Relaxed structures: P6/mmm SrPd5(10-10) on Cmcm TaB(010)

3 cells of SrPd5(10-10) on 7 of TaB(010), with [1-21-3] along [10-2]; the film is strained by +2.9% and −1.2% in the plane and −0.7% along its normal. The learned potential PET-MAD placed the film on the substrate, for up to three pairs of terminations. DFT then relaxed up to 6 Å on each side of the interface, with the rest of the substrate held and the rest of the film rigid, and the same atoms of each slab alone.

The interface (42 B, 45 Pd, 9 Sr and 42 Ta atoms), relaxed in r2SCAN+rVV10:
138
Lattice="-6.3006 3.2729 0 -3.1503 -9.8186 0 0 0 38.4" pbc="T T F"
Ta -8.666 -6.546 6.658
Ta -5.516 -6.546 6.658
Ta -2.365 -6.546 6.658
Ta -5.516 -3.273 6.658
Ta -2.365 -3.273 6.658
Ta -5.516 -0.001 6.658
Ta -2.365 -0.001 6.658
B -3.939 -8.186 7.415
B -7.09 -4.913 7.415
B -3.939 -4.913 7.415
B -7.09 -1.64 7.415
B -3.939 -1.64 7.415
B -0.789 -1.64 7.415
B -3.939 1.633 7.415
B -5.514 -8.184 8.392
B -8.664 -4.911 8.392
B -5.514 -4.911 8.392
B -2.364 -4.911 8.392
B -5.514 -1.638 8.392
B -2.364 -1.638 8.392
B -5.514 1.635 8.392
Ta -7.087 -6.548 9.152
Ta -3.937 -6.548 9.152
Ta -7.087 -3.275 9.152
Ta -3.937 -3.275 9.152
Ta -7.087 -0.002 9.152
Ta -3.937 -0.002 9.152
Ta -0.787 -0.002 9.152
Ta -5.512 -8.181 10.958
Ta -8.663 -4.909 10.958
Ta -5.512 -4.909 10.958
Ta -2.362 -4.909 10.958
Ta -5.512 -1.636 10.958
Ta -2.362 -1.636 10.958
Ta -5.512 1.637 10.958
B -7.088 -6.546 11.686
B -3.938 -6.546 11.686
B -7.088 -3.273 11.686
B -3.938 -3.273 11.686
B -7.088 0 11.686
B -3.938 0 11.686
B -0.788 0 11.686
B -8.663 -6.546 12.731
B -5.513 -6.546 12.731
B -2.363 -6.546 12.731
B -5.513 -3.273 12.731
B -2.363 -3.273 12.731
B -5.513 0 12.731
B -2.363 0 12.731
Ta -3.936 -8.181 13.46
Ta -7.086 -4.91 13.462
Ta -3.937 -4.912 13.46
Ta -7.087 -1.638 13.457
Ta -3.936 -1.637 13.454
Ta -0.784 -1.638 13.454
Ta -3.935 1.636 13.458
Ta -8.659 -6.551 15.291
Ta -2.361 -6.554 15.303
Ta -5.507 -6.549 15.301
Ta -5.508 -3.276 15.29
Ta -2.356 -3.274 15.283
Ta -5.506 -0.006 15.283
Ta -2.355 -0.009 15.284
B -3.93 -1.654 16.039
B -0.777 -1.639 16.045
B -3.938 -8.208 16.072
B -7.085 -4.917 16.06
B -3.929 -4.89 16.07
B -7.081 -1.638 16.05
B -3.929 1.631 16.054
B -5.502 -8.194 17.019
B -8.666 -4.924 17.013
B -5.498 -4.902 17.023
B -2.363 -4.906 17.018
B -5.51 -1.634 16.997
B -2.346 -1.649 16.988
B -5.496 1.616 17.004
Ta -3.945 -6.547 17.81
Ta -7.045 -3.279 17.842
Ta -7.104 0.017 17.828
Ta -3.894 -0.049 17.807
Ta -7.108 -6.552 17.864
Ta -3.923 -3.224 17.91
Ta -0.779 -0.054 17.906
Pd -8.69 -4.778 19.323
Pd -5.535 -8.102 19.435
Pd -5.517 -4.993 19.368
Pd -2.293 -5.036 19.363
Pd -5.658 -1.54 19.426
Pd -5.276 1.45 19.405
Pd -3.191 -0.818 20.134
Pd -1.351 -2.638 20.264
Pd -0.661 -0.048 20.604
Pd -3.882 -3.45 20.7
Pd -7.239 -6.431 20.835
Pd -7.046 -3.278 20.918
Pd -5.625 -4.983 22.238
Sr -3.473 -7.006 22.273
Pd -1.695 -4.248 22.279
Pd -2.555 0.522 22.343
Sr -4.818 -1.841 22.637
Sr -5.617 1.668 22.623
Pd -6.175 -7.21 23.948
Pd -7.25 -2.976 23.931
Pd -2.016 -1.835 23.866
Pd -4.349 -9.184 24.726
Pd -8.024 -5.365 24.725
Pd -5.399 -4.82 24.726
Pd -2.773 -4.274 24.725
Pd -6.449 -0.456 24.726
Pd -3.824 0.09 24.725
Pd -3.563 -6.728 25.499
Pd -4.613 -2.364 25.499
Pd -5.663 2 25.499
Pd -3.034 -8.909 27.027
Sr -6.189 -7.266 27.019
Pd -4.084 -4.545 27.027
Sr -7.239 -2.903 27.019
Sr -1.988 -1.812 27.019
Pd -5.134 -0.181 27.027
Pd -3.562 -6.729 28.526
Pd -4.612 -2.365 28.526
Pd -5.662 1.999 28.526
Pd -4.343 -9.184 29.337
Pd -8.024 -5.363 29.338
Pd -5.394 -4.82 29.337
Pd -2.773 -4.272 29.338
Pd -6.444 -0.457 29.337
Pd -3.823 0.091 29.338
Pd -6.184 -7.274 30.103
Pd -7.234 -2.91 30.103
Pd -1.984 -1.819 30.103
Sr -3.557 -6.726 31.505
Sr -4.607 -2.362 31.505
Sr -5.657 2.001 31.505
Pd -6.711 -5.092 31.638
Pd -1.46 -4.001 31.638
Pd -2.51 0.363 31.638

The strained slab of P6/mmm SrPd5(10-10) alone (45 Pd and 9 Sr atoms), relaxed in r2SCAN+rVV10:
54
Lattice="-6.3006 3.2729 0 -3.1503 -9.8186 0 0 0 25.6" pbc="T T F"
Pd -3.254 -7.064 6.806
Pd -4.304 -2.7 6.806
Pd -5.354 1.664 6.806
Pd -7.735 -5.699 7.34
Pd -5.074 -5.155 7.339
Pd -2.485 -4.608 7.34
Pd -6.124 -0.791 7.339
Pd -3.535 -0.245 7.34
Pd -0.874 0.299 7.339
Pd -5.879 -7.609 7.972
Pd -6.929 -3.245 7.972
Pd -1.679 -2.154 7.972
Pd -6.403 -5.427 9.618
Pd -7.454 -1.063 9.618
Pd -2.203 0.028 9.618
Sr -3.255 -7.061 9.66
Sr -4.305 -2.697 9.66
Sr -5.355 1.667 9.66
Pd -5.879 -7.609 11.172
Pd -6.929 -3.245 11.172
Pd -1.679 -2.154 11.172
Pd -7.717 -5.699 11.92
Pd -5.092 -5.154 11.921
Pd -2.466 -4.608 11.92
Pd -6.142 -0.79 11.921
Pd -3.516 -0.244 11.92
Pd -0.891 0.301 11.921
Pd -3.255 -7.062 12.694
Pd -4.306 -2.698 12.694
Pd -5.356 1.666 12.694
Sr -5.881 -7.6 14.214
Pd -9.027 -5.97 14.222
Pd -3.777 -4.879 14.222
Sr -6.931 -3.236 14.214
Sr -1.681 -2.145 14.214
Pd -4.827 -0.515 14.222
Pd -3.255 -7.062 15.721
Pd -4.305 -2.699 15.721
Pd -5.355 1.665 15.721
Pd -7.716 -5.697 16.533
Pd -5.086 -5.154 16.532
Pd -2.466 -4.606 16.533
Pd -6.136 -0.79 16.532
Pd -3.516 -0.242 16.533
Pd -0.886 0.3 16.532
Pd -5.877 -7.608 17.298
Pd -6.927 -3.244 17.298
Pd -1.677 -2.153 17.298
Sr -3.249 -7.06 18.7
Sr -4.3 -2.696 18.7
Sr -5.35 1.668 18.7
Pd -6.403 -5.425 18.833
Pd -7.454 -1.062 18.833
Pd -2.203 0.029 18.833

The interface (42 B, 45 Pd, 9 Sr and 42 Ta atoms), relaxed in r2SCAN+rVV10:
138
Lattice="-6.3006 3.2729 0 -3.1503 -9.8186 0 0 0 38.4" pbc="T T F"
B -8.66 -6.547 6.738
B -5.51 -6.547 6.738
B -2.36 -6.547 6.738
B -5.51 -3.274 6.738
B -2.36 -3.274 6.738
B -5.51 -0.001 6.738
B -2.36 -0.001 6.738
Ta -3.935 -8.183 7.114
Ta -7.085 -4.91 7.114
Ta -3.935 -4.91 7.114
Ta -7.085 -1.637 7.114
Ta -3.935 -1.637 7.114
Ta -0.784 -1.637 7.114
Ta -3.935 1.635 7.114
Ta -8.663 -6.547 9.018
Ta -5.512 -6.547 9.018
Ta -2.362 -6.547 9.018
Ta -5.512 -3.274 9.018
Ta -2.362 -3.274 9.018
Ta -5.512 -0.001 9.018
Ta -2.362 -0.001 9.018
B -3.938 -8.183 9.696
B -7.088 -4.91 9.696
B -3.938 -4.91 9.696
B -7.088 -1.637 9.696
B -3.938 -1.637 9.696
B -0.788 -1.637 9.696
B -3.938 1.635 9.696
B -5.513 -8.182 10.778
B -8.664 -4.91 10.778
B -5.513 -4.91 10.778
B -2.363 -4.91 10.778
B -5.513 -1.637 10.778
B -2.363 -1.637 10.778
B -5.513 1.636 10.778
Ta -7.088 -6.546 11.497
Ta -3.938 -6.546 11.497
Ta -7.088 -3.273 11.497
Ta -3.938 -3.273 11.497
Ta -7.088 0 11.497
Ta -3.938 0 11.497
Ta -0.788 0 11.497
Ta -5.516 -8.182 13.309
Ta -8.665 -4.912 13.302
Ta -5.515 -4.913 13.299
Ta -2.363 -4.909 13.298
Ta -5.513 -1.633 13.299
Ta -2.362 -1.633 13.302
Ta -5.511 1.637 13.309
B -7.09 -6.554 14.041
B -3.938 -6.545 14.026
B -7.086 -3.273 14.019
B -3.941 -3.272 14.019
B -7.089 -0.001 14.026
B -3.938 0.008 14.041
B -0.788 0.001 14.039
B -8.664 -6.544 15.121
B -5.523 -6.542 15.126
B -2.369 -6.548 15.107
B -5.514 -3.272 15.105
B -2.359 -3.27 15.107
B -5.506 -0.003 15.127
B -2.365 0 15.121
Ta -3.951 -8.173 15.815
Ta -7.093 -4.913 15.807
Ta -3.935 -4.904 15.802
Ta -7.094 -1.642 15.804
Ta -3.935 -1.632 15.808
Ta -0.777 -1.645 15.814
Ta -3.939 1.637 15.866
Ta -2.38 -6.547 17.616
Ta -5.513 -3.273 17.627
Ta -2.349 -3.271 17.613
Ta -8.72 -6.522 17.656
Ta -5.504 -6.496 17.668
Ta -5.528 -0.049 17.668
Ta -2.309 -0.021 17.657
B -7.1 -4.849 18.158
B -3.928 -1.695 18.16
B -0.768 -1.647 18.247
B -3.962 -8.171 18.252
B -3.963 -4.895 18.275
B -7.069 -1.651 18.282
B -3.943 1.635 18.376
Pd -2.375 -4.904 19.736
Pd -7.322 -6.075 19.835
Pd -3.722 -0.457 19.832
Pd -5.533 -8.041 19.92
Pd -5.511 1.51 19.921
Pd -6.778 -3.547 19.986
Pd -4.266 -2.983 19.997
Pd -3.025 -7.57 20.113
Pd -1.719 -2.234 20.105
Pd -4.825 -5.494 20.694
Pd -6.223 -1.036 20.687
Pd -0.801 0.006 21.207
Pd -5.531 -3.262 22.41
Pd -4.518 -7.545 22.463
Pd -6.54 1.015 22.462
Sr -7.579 -5.955 22.682
Sr -2.381 -4.895 22.657
Sr -3.487 -0.56 22.681
Pd -0.807 0.008 23.989
Pd -4.997 -5.423 24.061
Pd -6.066 -1.104 24.064
Pd -5.794 -7.9 24.821
Pd -3.169 -7.355 24.822
Pd -6.844 -3.536 24.821
Pd -4.22 -2.991 24.822
Pd -1.594 -2.445 24.821
Pd -5.27 1.373 24.822
Pd -7.634 -5.99 25.595
Pd -2.383 -4.899 25.595
Pd -3.433 -0.535 25.595
Sr -5.009 -5.437 27.114
Pd -8.155 -3.807 27.122
Pd -2.904 -2.716 27.122
Sr -6.059 -1.073 27.114
Sr -0.808 0.018 27.114
Pd -3.955 1.648 27.122
Pd -7.633 -5.99 28.621
Pd -2.382 -4.899 28.621
Pd -3.432 -0.536 28.621
Pd -5.794 -7.898 29.433
Pd -3.164 -7.355 29.432
Pd -6.844 -3.534 29.433
Pd -4.214 -2.991 29.432
Pd -1.594 -2.443 29.433
Pd -5.264 1.373 29.432
Pd -5.005 -5.445 30.198
Pd -6.055 -1.081 30.198
Pd -0.804 0.01 30.198
Sr -7.628 -5.988 31.601
Sr -2.377 -4.897 31.601
Sr -3.427 -0.533 31.601
Pd -4.481 -7.626 31.734
Pd -5.531 -3.262 31.734
Pd -6.581 1.101 31.734
